Computed properties of Ba2AsBr (R-3m)

Ba2AsBr was modelled from Ba2BiI (R-3m; itself a constructed crystal) by replacing I by Br, then replacing Bi by As.

HSE06: hybrid DFT (VASP), gave the structure
r2SCAN: meta-GGA DFT (VASP), relaxed for itself
SevenNet-l3i5: machine-learned potential, relaxed for itself
rSCAN: meta-GGA DFT (VASP), relaxed for itself

Computing times, on virtual CPUs of a shared Intel Xeon server
Method | k-points | One run
HSE06 (VASP) | 3×3×3 | 3.6 min on 1 CPU
r2SCAN (VASP) | 7×7×7 | 4.1 min on 1 CPU
rSCAN (VASP) | 7×7×7 | 4.5 min on 1 CPU
SevenNet-l3i5 | n/a | under 1 s on 1 CPU
One run is the wall time to compute the 4-atom cell from scratch, at fixed geometry with those k-points, plus any analysis of its bands, orbitals and charges, which differs between methods. Semilocal runs correct the energies, forces and stresses of HSE06 (VASP) for a coarse k-mesh, and a single run's time leaves them out.

The formation energy's elemental references include the Br2 molecule. The HSE06 k-mesh is coarse, which can put its gap about 0.05 eV off.

data_Ba2AsBr
_symmetry_space_group_name_H-M 'R-3m'
_symmetry_Int_Tables_number 166
_cell_length_a 4.775
_cell_length_b 4.775
_cell_length_c 23.698
_cell_angle_alpha 90
_cell_angle_beta 90
_cell_angle_gamma 120
loop_
_atom_site_label
_atom_site_fract_x
_atom_site_fract_y
_atom_site_fract_z
Br1 0 0 0.5
Ba1 0 0 0.2613
As1 0 0 0

Ba has 3 As at 3.24 and 3 Br at 3.55 Å.

Band gap (eV): HSE06 gives 1.90, r2SCAN gives 1.45, rSCAN gives 1.42
Formation energy (eV/atom): HSE06 gives −1.838, r2SCAN gives −1.945, SevenNet-l3i5 gives −1.662, rSCAN gives −1.915
Volume per atom (Å³): HSE06 gives 39.00, r2SCAN gives 38.92, SevenNet-l3i5 gives 39.17, rSCAN gives 38.88
Bulk modulus (GPa): HSE06 gives 26, r2SCAN gives 27, SevenNet-l3i5 gives 18
Harmonic-mean electron mass (m_e): r2SCAN gives 0.463, rSCAN gives 0.460
Shear modulus (GPa): HSE06 gives 15, r2SCAN gives 16, SevenNet-l3i5 gives 8

In HSE06 the gap is direct. Local-orbital PBEsol+D3(BJ) in the program SIESTA disagrees on the volume per atom, giving 35.12 Å³.

At 0 K, PBEsol in the program VASP finds no imaginary vibration at the zone centre.